Relaxed crystal structures

Cu2MgO3 (Pmmn), relaxed in r2SCAN+U+rVV10:
{"group": "Pmmn", "origin": 2, "cell": {"a": 4.008, "b": 9.277, "c": 3.145}, "sites": [["Cu", "4e", 0.25, 0.5857, 0.181], ["Mg", "2a", 0.25, 0.25, 0.3627], ["O", "2b", 0.25, 0.75, 0.5547], ["O", "4e", 0.25, 0.0953, 0.8701]]}

Cu6MoO8 (R-3), relaxed in r2SCAN+U+rVV10:
{"group": "R-3", "cell": {"a": 7.51, "c": 9.806}, "sites": [["Cu", "18f", 0.0105, 0.2597, 0.2476], ["Mo", "3a", 0, 0, 0], ["O", "6c", 0, 0, 0.2204], ["O", "18f", 0.0174, 0.4993, 0.7395]]}
